Relaxed surfaces of Lu3Si4 (Cmcm)

Miller indices refer to the conventional cell with roughly a = 3.9 Å, b = 10.2 Å, c = 13.4 Å. A slab's termination, or an adsorbate's site, needn't be the most stable one. Unless it was free, the lattice is the bulk crystal's, which may come from another functional.

A (112) slab (24 Lu and 32 Si atoms), relaxed in r2SCAN+rVV10 with the first 21 atoms held:
56
Lattice="5.4505 0 0 -2.7396 15.1615 0 0 0 27.5219" pbc="T T F"
Si 1.708 1.657 11.578
Si 0.338 3.597 12.037
Lu -0.244 8.854 12.289
Lu 2.406 11.13 12.317
Lu -1.051 14.072 12.422
Lu 4.339 1.187 12.45
Si 3.757 6.444 12.702
Si 2.387 8.384 13.161
Si 1.694 13.662 13.376
Lu 1.051 5.873 13.569
Si 4.095 4.167 13.953
Si 0 11.748 13.953
Lu 1.689 2.461 14.336
Si -1.694 9.834 14.529
Si -2.387 15.112 14.744
Si 4.433 1.89 15.203
Lu 3.851 7.148 15.455
Lu 1.051 9.424 15.483
Lu 3.044 12.365 15.589
Lu 0.244 14.641 15.617
Si 2.401 4.737 15.868
Si 1.26 7.562 7.771
Si 0.127 0.141 7.925
Lu 4.295 5.934 8.09
Si 2.962 3.454 8.299
Si 1.315 13.374 8.331
Si 1.556 5.346 8.813
Lu 1.205 10.54 9.066
Lu 2.957 0.707 9.18
Lu 0.191 2.883 9.192
Lu -1.477 12.917 9.195
Si -0.292 8.125 9.553
Si -1.599 10.134 9.839
Si 0.3 0.206 10.296
Lu 2.445 7.594 10.44
Si -0.016 5.862 10.818
Si 1.381 13.485 10.824
Lu 3.03 4.183 11.145
Si -0.285 11.528 11.339
Si 1.033 6.679 16.334
Si 0.364 11.963 16.487
Lu -0.338 4.152 16.746
Si 2.76 2.386 17.074
Si -1.289 10.097 17.177
Lu 0.345 0.766 17.524
Si 2.361 8.064 17.765
Si 1.676 13.371 18.001
Si 3.074 0.126 18.464
Lu 2.368 5.364 18.625
Lu -0.363 7.688 18.647
Lu 1.656 10.603 18.736
Lu -1.089 12.844 18.713
Si 0.909 3.05 19.253
Si -0.427 4.994 19.57
Si -1.061 10.221 19.638
Lu 3.655 2.508 19.728

A (114) slab (30 Lu and 40 Si atoms), relaxed in r2SCAN+rVV10:
70
Lattice="5.4505 0 0 -0.0286 19.6249 0 0 0 26.4218" pbc="T T F"
Si 3.142 2.771 7.61
Si 1.113 9.849 7.759
Lu 3.037 19.589 7.793
Lu 4.557 5.281 8.205
Si 1.005 7.536 8.348
Si 0.352 18.95 8.337
Lu 0.332 2.162 8.388
Lu 2.513 12.197 8.352
Si 2.585 15.011 8.371
Lu 3.791 8.918 8.5
Si 1.824 4.499 8.579
Si 4.209 17.04 8.622
Si 5.187 11.472 8.8
Lu 5.28 14.326 9.106
Lu 1.613 17.046 10.061
Si 1.689 0.274 10.177
Si 5.115 7.049 10.322
Lu 3.105 2.79 10.566
Si 0.239 4.326 10.62
Lu 1.115 9.526 10.67
Si 1.04 12.333 10.741
Si 2.679 14.304 10.74
Lu 2.403 6.274 10.812
Si 4.363 16.324 10.927
Lu 4.309 19.189 10.895
Si 0.365 1.945 11.252
Si 3.753 8.791 11.326
Lu 3.8 11.645 11.468
Lu 0.278 14.4 12.556
Si 0.283 17.271 12.629
Si 3.813 4.501 12.683
Lu 1.671 0.145 13.053
Lu 5.233 6.902 13.117
Si 5.125 9.714 13.13
Si 4.095 1.901 13.211
Si 1.355 11.713 13.211
Si 3.036 13.713 13.292
Lu 2.929 16.525 13.305
Lu 1.069 3.656 13.369
Si 4.349 18.926 13.739
Si 2.428 6.155 13.793
Lu 2.433 9.027 13.866
Lu 4.362 11.781 14.954
Si 4.409 14.635 15.096
Si 2.375 1.857 15.17
Lu 3.852 4.237 15.527
Si 3.798 7.103 15.495
Lu 0.308 17.152 15.61
Si 0.032 9.123 15.682
Si 1.671 11.094 15.681
Lu 1.596 13.9 15.751
Si 2.472 19.101 15.802
Lu 5.085 1.011 15.856
Si 3.047 16.378 16.1
Si 1.051 3.528 16.245
Lu 1.098 6.38 16.361
Lu 2.881 9.1 17.316
Si 2.975 11.954 17.622
Si 3.953 6.387 17.8
Si 0.887 18.928 17.843
Lu 4.37 14.509 17.922
Lu 2.407 1.64 18.034
Si 2.359 4.476 18.085
Si 0.126 8.416 18.051
Lu 0.198 11.229 18.07
Si 1.706 15.891 18.074
Lu 3.604 18.145 18.217
Lu 5.124 3.838 18.628
Si 1.598 13.577 18.662
Si 5.048 1.03 18.812

A (132) slab (30 Lu and 40 Si atoms), relaxed in r2SCAN+rVV10:
70
Lattice="7.6981 0 0 -1.9397 14.285 0 0 0 26.7727" pbc="T T F"
Lu 0.283 3.106 7.683
Si 2.327 5.045 7.667
Si 3.141 2.859 7.964
Lu 5.057 5.047 8.233
Lu 5.55 12.137 8.422
Si 0.644 11.876 8.525
Si 7.094 0.626 8.628
Si 0.244 5.833 8.587
Si 3.101 13.596 8.905
Lu 2.236 0.369 8.99
Si 4.577 9.603 9.121
Lu 2.698 7.363 9.253
Si 5.491 7.456 9.525
Lu -0.251 9.45 9.624
Lu 5.037 2.094 9.931
Si 6.957 4.157 10.148
Si 0.316 1.974 10.398
Lu 2.175 4.14 10.471
Lu 2.637 11.189 10.525
Si -0.151 12.31 10.786
Si 4.672 5.598 10.989
Si 5.475 10.959 10.966
Si 2.153 13.92 11.121
Lu 5.068 13.756 11.399
Si 1.657 8.7 11.519
Lu -0.272 6.54 11.556
Si 2.583 6.512 11.961
Lu 4.6 8.526 12.011
Lu 2.165 1.206 12.403
Si 4.16 3.274 12.429
Si 5.095 1.057 12.764
Lu 7.022 3.203 12.838
Lu -0.241 10.304 12.993
Si 2.605 10.094 13.283
Si 1.94 4.418 13.386
Si 4.819 11.561 13.386
Si -0.665 13.027 13.49
Lu 2.181 12.817 13.78
Lu 4.556 5.633 13.935
Si 6.483 7.779 14.008
Si -0.281 5.562 14.344
Lu 1.715 7.63 14.37
Lu 6.978 0.31 14.762
Si 1.297 2.324 14.811
Lu 4.151 2.296 15.217
Si 2.222 0.136 15.254
Lu 4.569 9.365 15.374
Si -0.214 9.201 15.651
Si 6.905 3.238 15.783
Si 4.163 12.162 15.806
Si 2.09 10.811 15.987
Lu -0.698 11.933 16.248
Lu 1.705 4.696 16.301
Si 3.564 6.862 16.374
Si 4.62 4.679 16.624
Lu 6.541 6.742 16.842
Lu 2.191 13.672 17.149
Si 6.087 1.38 17.248
Lu 1.181 1.473 17.52
Si 5.061 13.518 17.652
Lu 1.644 8.467 17.783
Si -1.161 9.525 17.868
Si 4.483 8.211 18.145
Si 3.635 3.003 18.186
Si 1.296 11.245 18.248
Lu 4.088 10.984 18.35
Lu 6.521 3.789 18.54
Si 0.739 5.977 18.808
Si 1.552 3.791 19.106
Lu 3.596 5.73 19.09

A (010) slab (36 Lu and 48 Si atoms), relaxed in r2SCAN+rVV10:
84
Lattice="7.688 0 0 0 13.346 0 0 0 30.5412" pbc="T T F"
Lu 0.013 10.009 7.927
Lu 3.845 10.009 7.958
Si 0.005 7.025 8.082
Si 0.005 12.994 8.082
Si 1.981 8.125 8.665
Si 5.711 8.119 8.679
Si 1.981 11.894 8.665
Si 5.711 11.9 8.679
Lu 1.837 1.281 9.54
Lu 5.847 1.328 9.471
Lu 5.847 5.345 9.471
Lu 1.837 5.392 9.54
Si 3.817 3.336 9.941
Si 0.018 3.336 10.083
Si 1.904 10.009 10.22
Si 5.781 10.009 10.204
Lu 3.844 8.005 10.891
Lu 7.683 8.015 10.923
Lu 3.844 12.014 10.891
Lu 7.683 12.004 10.923
Si 3.894 1.422 11.517
Si 3.894 5.251 11.517
Si 7.615 1.426 11.632
Si 7.615 5.247 11.632
Lu 1.935 3.336 12.374
Lu 5.737 3.336 12.396
Si 1.924 0.215 12.49
Si 1.924 6.458 12.49
Si 5.765 6.885 12.89
Si 5.765 13.134 12.89
Lu 1.925 10.009 13.049
Lu 5.763 10.009 13.059
Si 3.797 8.099 13.85
Si 3.797 11.92 13.85
Si 0.047 8.077 13.86
Si 0.047 11.942 13.86
Lu 0.005 1.335 14.514
Lu 3.835 1.297 14.52
Lu 0.005 5.338 14.514
Lu 3.835 5.376 14.52
Si 1.954 3.336 15.213
Si 5.732 3.336 15.209
Si 3.878 10.009 15.332
Si 7.656 10.009 15.328
Lu 1.917 8.008 16.027
Lu 5.775 7.97 16.021
Lu 1.917 12.011 16.027
Lu 5.775 12.049 16.021
Si 1.875 1.404 16.681
Si 5.813 1.426 16.691
Si 5.813 5.247 16.691
Si 1.875 5.269 16.681
Lu 3.847 3.336 17.482
Lu 7.685 3.336 17.493
Si 3.845 0.212 17.651
Si 3.845 6.461 17.651
Si 7.686 6.888 18.051
Lu 3.873 10.009 18.145
Si 7.686 13.131 18.051
Lu 7.675 10.009 18.167
Si 1.995 8.099 18.909
Si 1.995 11.92 18.909
Si 5.716 8.095 19.024
Si 5.716 11.924 19.024
Lu 1.927 1.342 19.618
Lu 1.927 5.331 19.618
Lu 5.766 1.332 19.65
Lu 5.766 5.341 19.65
Si 0.018 3.336 20.321
Si 3.829 3.336 20.337
Si 1.904 10.009 20.459
Si 5.792 10.009 20.6
Lu 0.085 7.954 21.001
Lu 0.085 12.065 21.001
Lu 3.763 8.001 21.07
Lu 3.763 12.018 21.07
Si 3.899 1.446 21.862
Si 7.629 1.452 21.876
Si 3.899 5.227 21.862
Si 7.629 5.221 21.876
Si 1.917 0.352 22.46
Si 1.917 6.321 22.46
Lu 1.909 3.336 22.614
Lu 5.765 3.336 22.584

A (001) slab (12 Lu and 16 Si atoms), relaxed in r2SCAN+rVV10:
28
Lattice="5.4505 0 0 2.7396 7.1941 0 0 0 28.586" pbc="T T F"
Si 7.991 7.126 8.087
Si 2.334 4.932 8.926
Lu 5.127 6.156 8.862
Si 3.726 1.473 8.967
Lu 1.055 2.361 9.008
Lu 3.812 3.507 10.933
Si 6.443 4.531 10.893
Si 2.436 0.878 10.955
Lu 7.93 7.075 11.021
Si 3.738 1.477 12.902
Lu 1.034 2.448 12.94
Si 2.422 4.949 12.882
Lu 5.162 6.061 12.993
Si 8.054 7.137 14.126
Si 4.231 3.655 14.46
Lu 3.061 1.149 15.646
Lu 7.123 4.73 15.593
Si 5.808 2.12 15.684
Si 4.412 5.842 15.704
Si 1.659 2.719 17.631
Lu 4.356 3.716 17.565
Lu 0.283 0.09 17.653
Si 5.842 6.26 17.693
Lu 3.04 1.236 19.578
Si 5.82 2.124 19.619
Lu 7.158 4.635 19.724
Si 4.501 5.859 19.66
Si 4.294 3.665 20.499

A (011) slab (18 Lu and 24 Si atoms), relaxed in r2SCAN+rVV10:
42
Lattice="3.844 0 0 0 16.798 0 0 0 28.01" pbc="T T F"
Si 0 2.565 7.651
Lu 1.922 0.569 8.186
Lu 1.922 11.937 8.423
Lu 1.922 4.02 9.235
Si 0 10.468 9.843
Si 0 1.963 9.93
Si 0 16.305 9.949
Si 1.922 14.626 9.961
Si 0 12.975 10.062
Si 0 6.155 10.221
Lu 1.922 8.411 10.579
Si 1.922 5.723 11.636
Lu 1.922 0.785 11.744
Lu 1.922 11.787 11.801
Lu 0 3.671 12.175
Si 0 9.743 12.25
Lu 0 14.707 12.317
Lu 0 7.129 13.313
Si 0 0.893 14.005
Si 1.922 2.66 13.963
Si 1.922 5.094 13.954
Si 1.922 9.292 14.005
Si 1.922 15.923 14.047
Si 1.922 13.49 14.056
Lu 0 11.455 14.697
Lu 0 3.877 15.693
Si 0 8.841 15.76
Lu 0 14.913 15.835
Lu 1.922 6.797 16.209
Lu 1.922 1.001 16.266
Si 1.922 12.861 16.374
Lu 1.922 10.173 17.431
Si 0 12.429 17.789
Si 0 5.608 17.948
Si 1.922 3.958 18.049
Si 0 2.279 18.061
Si 0 16.62 18.08
Si 0 8.116 18.167
Lu 1.922 14.564 18.775
Lu 1.922 6.647 19.587
Lu 1.922 1.217 19.824
Si 0 16.019 20.359

A (112) slab (24 Lu and 32 Si atoms), relaxed in r2SCAN+rVV10 with the first 20 atoms held:
56
Lattice="5.4505 0 0 -2.7396 15.1615 0 0 0 27.9053" pbc="T T F"
Si 4.433 1.89 12.037
Lu 3.851 7.148 12.289
Lu 1.051 9.424 12.317
Lu 3.044 12.365 12.422
Lu 0.244 14.641 12.45
Si 2.401 4.737 12.702
Si 1.032 6.677 13.161
Si 0.338 11.955 13.376
Lu -0.305 4.166 13.569
Si 2.74 2.46 13.953
Si -1.355 10.041 13.953
Lu 0.333 0.754 14.336
Si 2.401 8.127 14.529
Si 1.708 13.405 14.744
Si 3.078 0.183 15.203
Lu 2.496 5.441 15.455
Lu -0.305 7.717 15.483
Lu 1.689 10.659 15.589
Lu -1.112 12.934 15.617
Si 1.046 3.031 15.868
Si -0.12 5.877 7.782
Lu 2.988 4.207 8.095
Si 1.678 1.693 8.312
Si -0.283 11.543 8.291
Si 0.275 3.643 8.8
Lu -0.223 8.826 9.102
Lu 2.448 11.179 9.166
Lu -1.024 14.111 9.23
Lu 4.355 1.278 9.268
Si 3.77 6.403 9.567
Si 2.458 8.417 9.878
Si 1.712 13.729 10.115
Lu 1.059 5.89 10.444
Si -0.049 11.705 10.736
Si 4.076 4.165 10.82
Lu 1.681 2.489 11.149
Si -1.689 9.817 11.381
Si -2.4 15.101 11.56
Si -0.31 4.966 16.354
Si -1.038 10.246 16.522
Lu 3.765 2.449 16.753
Si 1.324 0.769 17.108
Si 2.725 8.325 17.095
Lu 1.67 14.203 17.529
Si 1.083 6.437 17.612
Si 0.283 11.65 18.027
Si -1.073 13.551 18.49
Lu 1.101 3.758 18.708
Lu 3.849 5.94 18.708
Lu 0.121 8.863 18.706
Lu 2.928 11.108 18.733
Si 5.101 1.318 19.22
Si 3.764 3.242 19.56
Si 2.769 8.4 19.611
Lu 2.366 0.782 19.722
Si 1.243 6.486 19.987

A (113) slab (48 Lu and 64 Si atoms), relaxed in r2SCAN+rVV10:
112
Lattice="5.4505 0 0 -2.7681 34.3258 0 0 0 26.4284" pbc="T T F"
Si 2.347 15.184 7.828
Si 0.213 0.014 8
Si 1.001 10.018 8.031
Si 1.377 32.413 8.025
Si -0.169 27.189 8.151
Lu 2.381 12.438 8.28
Lu 1.245 29.599 8.397
Lu -0.367 14.647 8.662
Lu -1.412 31.792 8.827
Lu 3.695 9.213 8.919
Si -0.369 11.775 8.851
Si 1.735 20.298 8.932
Si -1.543 28.94 8.945
Si 3.092 3.092 8.955
Si 0.926 7.827 8.981
Lu 2.497 26.388 9.01
Si -0.293 24.982 9.074
Lu 4.509 5.58 9.217
Lu 3.156 22.82 9.229
Lu 3.039 0.327 9.342
Lu 1.696 17.488 9.279
Lu 0.308 2.468 9.733
Si 1.765 4.884 9.692
Si 0.431 22.124 9.709
Lu -1.042 19.771 9.776
Si -1.019 16.972 10.085
Si 2.532 14.83 10.259
Si -2.401 33.973 10.347
Si 1.41 32.031 10.51
Si 0.919 12.921 10.637
Si -0.224 30.079 10.732
Si -0.415 7.647 11.01
Lu 1.031 10.139 10.967
Si -1.677 24.803 11.11
Lu -0.196 27.295 11.084
Lu 3.687 12.345 11.424
Lu 2.521 29.481 11.55
Lu 2.326 6.943 11.632
Si 0.225 4.897 11.719
Si 3.672 9.505 11.727
Si -1.125 22.114 11.734
Lu 1.039 24.121 11.713
Si 1.744 0.88 11.844
Si 0.319 18.064 11.757
Si 2.431 26.664 11.835
Lu 3.087 3.435 11.89
Lu 1.703 20.638 11.879
Lu 0.221 15.235 12.104
Lu -1.032 32.361 12.244
Lu 2.949 17.386 12.49
Lu 4.372 0.222 12.636
Si 0.334 2.635 12.7
Si -1.068 19.809 12.669
Si 2.97 14.621 12.96
Si 1.248 12.643 13.144
Si 1.733 31.757 13.067
Si 0.078 29.799 13.284
Si -0.406 10.685 13.361
Si -1.643 27.821 13.468
Si 3.761 5.481 13.728
Lu -0.277 7.894 13.792
Si 2.395 22.633 13.759
Lu -1.622 25.056 13.939
Lu 2.359 10.081 14.185
Lu 1.106 27.207 14.324
Lu 1.008 4.681 14.539
Lu -0.376 21.804 14.549
Si 2.351 7.236 14.585
Si -1.104 15.778 14.593
Si 3.87 3.219 14.71
Lu 0.288 18.321 14.715
Si 2.452 20.328 14.694
Si 1.008 24.378 14.672
Si -2.345 32.937 14.702
Lu 1.769 1.174 14.796
Lu 4.257 12.961 14.879
Lu -2.36 30.097 15.005
Lu 1.523 15.147 15.344
Si 3.004 17.639 15.318
Si 4.51 0.469 15.418
Lu 0.296 32.303 15.461
Si 1.551 12.363 15.697
Si 0.408 29.521 15.792
Si -0.083 10.411 15.919
Si 3.728 8.469 16.081
Si -1.205 27.612 16.17
Si 2.346 25.47 16.343
Si 2.33 3.232 16.737
Lu 3.787 5.648 16.696
Si 0.896 20.318 16.719
Lu 2.369 22.671 16.652
Lu 1.056 7.789 17.086
Lu -0.369 24.954 17.15
Lu 5.036 2.536 17.211
Lu 3.621 19.622 17.2
Si 3.169 0.289 17.448
Lu -1.17 16.054 17.418
Si 1.62 17.46 17.354
Si 1.003 5.024 17.473
Si 2.87 13.502 17.484
Si -0.408 22.144 17.496
Lu -2.368 33.229 17.51
Lu 2.739 10.65 17.602
Si 1.696 30.667 17.577
Lu 1.694 27.795 17.766
Lu 0.082 12.843 18.032
Lu -1.054 30.004 18.149
Si 1.496 15.253 18.277
Si 3.882 8.102 18.429
Si -0.05 10.029 18.404
Si 0.326 32.424 18.397
Si -1.02 27.258 18.601

A (113) slab (24 Lu and 32 Si atoms), relaxed in r2SCAN+rVV10 with the first 23 atoms held:
56
Lattice="5.4505 0 0 -1.3841 17.1629 0 0 0 26.2147" pbc="T T F"
Si -0.338 7.658 11.007
Lu 1.112 10.103 11.045
Lu 3.762 12.335 11.492
Si 1.708 0.898 11.815
Si 0 5.189 11.816
Lu 2.406 6.936 11.753
Si 3.743 9.479 11.816
Lu 3.044 3.441 11.878
Lu 0.305 15.206 12.139
Lu 4.339 0.275 12.586
Si 0.338 2.72 12.625
Si 3.049 14.627 13.001
Si 1.355 12.64 13.214
Si -0.338 10.652 13.428
Si 3.757 5.396 13.804
Lu -0.244 7.841 13.842
Lu 2.406 10.073 14.289
Si 4.095 2.927 14.613
Lu 1.051 4.675 14.551
Si 2.387 7.218 14.613
Si -1.032 15.8 14.612
Lu 1.689 1.18 14.675
Lu 4.4 12.945 14.936
Si 0.133 0.055 7.944
Si 2.681 15.279 7.975
Si 1.128 10.005 8.114
Lu 2.532 12.435 8.33
Lu -0.116 14.649 8.768
Si -0.254 11.773 8.892
Si 3.007 3.168 8.962
Si 1.078 7.759 9.008
Lu 3.809 9.221 8.958
Lu 4.407 5.646 9.202
Lu 2.974 0.368 9.302
Lu 0.237 2.512 9.69
Si 1.66 4.96 9.733
Si -1.075 16.851 10.291
Si 2.731 14.895 10.451
Si 1.049 12.909 10.661
Si 4.428 0.467 15.374
Lu 1.604 15.154 15.383
Si 1.716 12.379 15.734
Si 0.086 10.446 16.101
Si 3.725 8.337 16.27
Lu 3.786 5.535 16.646
Si 2.351 3.167 16.717
Lu 1.008 7.807 17.088
Lu 5.078 2.482 17.216
Si 3.052 0.339 17.375
Lu -1.061 16.074 17.431
Si 1.014 4.995 17.478
Si 3.006 13.521 17.512
Lu 3.013 10.65 17.711
Lu 0.256 12.859 18.087
Si 1.633 15.292 18.311
Si 0.304 10.106 18.533

A (045) slab (36 Lu and 48 Si atoms), relaxed in r2SCAN+rVV10 with the first 39 atoms held:
84
Lattice="3.844 0 0 1.922 36.9163 0 0 0 28.7498" pbc="T T F"
Lu 3.844 29.497 11.816
Lu 1.922 1.9 11.91
Lu 3.844 4.814 12.041
Si 1.922 20.689 12.124
Si 3.844 18.918 12.314
Si 1.922 17.148 12.503
Lu 3.844 33.023 12.587
Lu 1.922 35.937 12.717
Lu 3.844 8.34 12.812
Si 1.922 14.745 12.776
Si 1.922 10.57 13.236
Si 3.844 26.997 13.152
Si 1.922 31.06 13.32
Si 1.922 6.395 13.696
Lu 3.844 12.801 13.66
Lu 3.844 22.12 13.754
Lu 1.922 25.034 13.885
Si 1.922 3.992 13.968
Si 3.844 2.222 14.158
Si 1.922 0.452 14.347
Lu 3.844 16.326 14.43
Lu 1.922 19.24 14.561
Si 3.844 34.965 14.619
Lu 1.922 28.56 14.656
Si 3.844 10.3 14.996
Si 3.844 30.79 15.08
Si 1.922 14.364 15.164
Si 3.844 26.615 15.54
Lu 1.922 33.021 15.504
Lu 3.844 5.423 15.598
Lu 1.922 8.338 15.729
Si 3.844 24.212 15.812
Si 1.922 22.442 16.002
Si 3.844 20.672 16.191
Lu 1.922 36.546 16.274
Lu 1.922 2.544 16.405
Lu 1.922 11.863 16.5
Si 3.844 18.268 16.463
Si 1.922 30.52 16.839
Si 3.844 3.233 7.659
Lu 1.922 1.3 8.389
Si 3.844 13.7 8.95
Lu 1.922 4.839 9.086
Si 3.845 11.357 9.107
Lu 3.844 32.706 9.218
Si 1.922 23.442 9.505
Si 3.844 7.045 9.86
Lu 1.922 9.327 9.923
Si 3.844 2.863 9.988
Si 3.844 0.415 10.25
Lu 3.844 21.515 10.257
Si 3.844 35.619 10.404
Si 1.922 33.973 10.688
Lu 1.922 12.763 10.793
Si 1.922 31.453 10.825
Lu 3.844 15.735 10.949
Lu 3.844 25.063 10.931
Si 1.922 6.779 11.31
Si 3.844 10.818 11.482
Si 1.922 27.263 11.703
Si 1.922 23.11 11.838
Si 3.844 14.099 16.614
Si 3.844 34.583 17.01
Lu 1.922 16.276 17.376
Lu 1.922 25.584 17.365
Si 3.844 9.904 17.487
Lu 3.844 28.58 17.526
Si 3.844 7.389 17.623
Si 1.922 5.747 17.916
Si 3.844 4.028 18.063
Lu 1.922 19.84 18.15
Si 3.844 1.574 18.33
Lu 3.844 22.853 18.26
Lu 3.844 32.03 18.343
Si 1.922 34.293 18.466
Si 3.844 17.844 18.789
Lu 1.922 8.655 19.099
Lu 3.844 36.514 19.229
Si 1.922 30.014 19.301
Si 1.922 27.513 19.427
Si 3.845 26.092 19.537
Lu 1.922 3.138 19.925
Si 3.844 1.206 20.659
Lu 3.844 28.792 20.919

A (136) slab (42 Lu and 56 Si atoms), relaxed in r2SCAN+rVV10:
98
Lattice="7.6981 0 0 1.879 20.2886 0 0 0 27.1226" pbc="T T F"
Si 6.054 17.8 7.611
Lu 4.967 0.183 7.946
Lu 8.762 17.463 7.878
Lu 5.84 6.883 8.096
Si 2.005 20.167 8.084
Si 0.892 6.767 8.211
Si 6.949 1.98 8.833
Si 7.784 4.511 8.839
Si 7.614 8.901 8.884
Si 8.796 14.602 8.875
Si 3.139 15.855 9.144
Lu 2.007 1.691 9.315
Lu 2.716 8.592 9.352
Lu 8.456 11.642 9.358
Lu 6.006 15.495 9.37
Lu 3.985 18.56 9.414
Si 3.605 11.245 9.476
Lu 2.736 5.123 9.72
Si 6.909 18.203 9.799
Si 5.611 4.808 9.907
Si 4.862 2.344 10.103
Si 5.802 12.596 10.307
Si 4.657 7.018 10.599
Si 5.911 20.267 10.584
Lu 5.596 9.694 10.887
Lu 8.823 20.117 10.864
Lu 7.587 6.703 11.004
Lu 3.094 13.583 10.962
Si 7.889 13.919 10.96
Si 8.433 9.378 11.154
Lu 8.822 16.637 11.161
Si 4.032 16.284 11.343
Lu 7.515 3.215 11.419
Si 2.718 3.067 11.673
Si 2.8 10.656 11.716
Si 1.861 0.698 11.981
Si 3.116 18.392 12.152
Si 1.718 5.124 12.432
Lu 5.957 18.135 12.493
Si 4.98 11.97 12.564
Lu 4.685 4.828 12.662
Lu 2.714 7.786 12.673
Si 5.564 7.503 12.843
Lu 7.89 11.676 12.753
Lu 5.907 14.693 12.783
Lu 4.588 1.307 13.005
Si 8.915 14.361 13.051
Si 7.464 1.125 13.328
Si 7.698 8.779 13.561
Si 8.638 18.923 13.561
Si 7.932 16.433 13.795
Si 6.482 3.197 14.072
Lu 3.11 16.251 14.117
Lu 1.791 2.866 14.339
Si 2.134 10.055 14.279
Lu 7.506 5.882 14.37
Lu 4.984 9.772 14.449
Lu 3.013 12.731 14.46
Si 2.719 5.589 14.558
Lu 3.62 19.712 14.63
Si 5.98 12.435 14.69
Si 6.461 19.455 14.97
Si 5.837 16.86 15.142
Si 4.898 6.903 15.406
Si 4.98 14.491 15.449
Lu 7.881 14.343 15.704
Si 3.666 1.274 15.779
Lu 6.574 0.921 15.961
Si 6.963 8.18 15.968
Lu 7.809 10.855 16.119
Si 7.507 3.639 16.162
Lu 4.604 3.975 16.161
Lu 2.102 7.864 16.236
Lu 8.453 17.73 16.258
Si 3.041 10.54 16.524
Si 3.666 17.58 16.539
Si 1.896 4.962 16.816
Si 2.836 15.214 17.02
Si 2.087 12.75 17.216
Si 2.668 19.644 17.324
Lu 4.962 12.436 17.403
Si 4.094 6.313 17.646
Lu 5.592 19.287 17.708
Lu 1.692 2.063 17.752
Lu 6.94 5.917 17.765
Lu 4.982 8.966 17.771
Lu 5.691 15.868 17.807
Si 4.56 1.704 17.979
Si 6.601 2.956 18.248
Si 7.783 8.657 18.238
Si 7.612 13.047 18.283
Si 8.447 15.578 18.29
Si 6.806 10.791 18.911
Lu 1.858 10.675 19.026
Si 7.572 17.68 19.039
Lu 6.634 0.095 19.245
Lu 2.731 17.375 19.176
Si 3.523 20.047 19.511

A (223) slab (42 Lu and 56 Si atoms), relaxed in r2SCAN+rVV10 with the first 41 atoms held:
98
Lattice="5.4505 0 0 -1.3841 28.7908 0 0 0 28.4277" pbc="T T F"
Lu 2.983 0.362 11.874
Lu 3.044 16.906 11.941
Lu -1.051 26.888 12.096
Si 4.095 11.025 12.206
Lu 2.406 23.952 12.315
Lu 5.146 5.144 12.471
Lu -0.244 21.687 12.537
Si 1.708 14.455 12.622
Si 0.338 16.434 12.866
Si 2.74 3.49 13.039
Si 2.401 9.186 12.989
Si 1.694 26.585 13.09
Si 3.757 19.337 13.213
Lu 4.339 14.084 13.541
Si 2.387 21.316 13.457
Lu 0.333 1.837 13.608
Lu 1.689 11.818 13.764
Si 0 24.746 13.873
Lu -0.305 8.883 13.982
Lu 1.051 18.865 14.138
Lu 2.496 6.618 14.205
Si 3.063 28.177 14.29
Si 3.078 1.364 14.533
Si 4.095 17.211 14.707
Si 3.757 22.907 14.657
Si 4.433 11.515 14.757
Si 1.046 4.268 14.881
Si 5.127 6.246 15.124
Lu 0.244 27.805 15.209
Lu 1.689 15.558 15.276
Lu 3.044 25.54 15.431
Si 2.74 9.677 15.541
Lu 1.051 22.604 15.65
Lu 3.791 3.795 15.805
Lu 3.851 20.339 15.872
Si 0.352 13.107 15.957
Si 4.433 15.086 16.2
Si 1.046 7.838 16.324
Si 1.384 2.142 16.374
Si 0.338 25.237 16.424
Si 2.401 17.989 16.548
Si 1.546 1.989 7.799
Si 1.047 25.62 8.057
Lu 4.271 1.946 8.505
Lu 0.322 28.222 8.735
Lu 4.507 18.219 8.796
Lu 3.773 25.367 9
Si 3.137 15.763 9.224
Si 1.8 17.735 9.338
Lu 1.081 23.127 9.275
Si 3.054 28.022 9.649
Si 4.115 4.723 9.82
Si 3.825 10.55 9.776
Si -0.349 20.726 9.786
Si 3.764 22.688 10.031
Lu 1.603 3.267 10.23
Lu 0.345 15.494 10.197
Lu 3.101 13.184 10.433
Si 1.295 26.05 10.497
Lu 1.101 10.274 10.655
Lu 2.383 20.201 10.784
Si 0.29 0.773 10.925
Lu 3.881 7.965 10.866
Si 4.354 2.75 11.263
Si 0.379 12.904 11.353
Si 0.041 18.54 11.401
Si -0.368 24.257 11.379
Si 2.448 5.584 11.51
Si 1.11 7.593 11.67
Si 1.051 19.974 16.822
Lu 4.4 0.463 16.904
Lu 2.954 12.689 16.92
Lu 0.145 10.417 17.077
Si 4.085 23.394 17.174
Lu 3.854 7.436 17.411
Lu -0.307 17.52 17.491
Lu 1.171 5.279 17.644
Si 1.683 0.043 17.843
Si 1.613 26.806 17.781
Si 2.443 21.582 17.907
Si 2.792 9.992 18
Si 2.709 15.913 18.057
Si 5.263 2.873 18.289
Si 3.862 4.811 18.578
Lu 0.355 14.261 18.639
Lu -1.192 26.495 18.582
Si 1.261 8.17 18.659
Lu 1.483 24.132 18.734
Lu -0.237 21.231 19.049
Lu 2.52 2.376 19.072
Lu 2.484 19.042 19.288
Si 3.084 13.864 19.448
Si 0.13 0.772 19.562
Si 4.134 23.782 19.644
Si 1.023 16.689 20.054
Si -0.314 18.638 20.188
Si 2.603 21.919 20.255
Lu 3.747 16.214 20.679
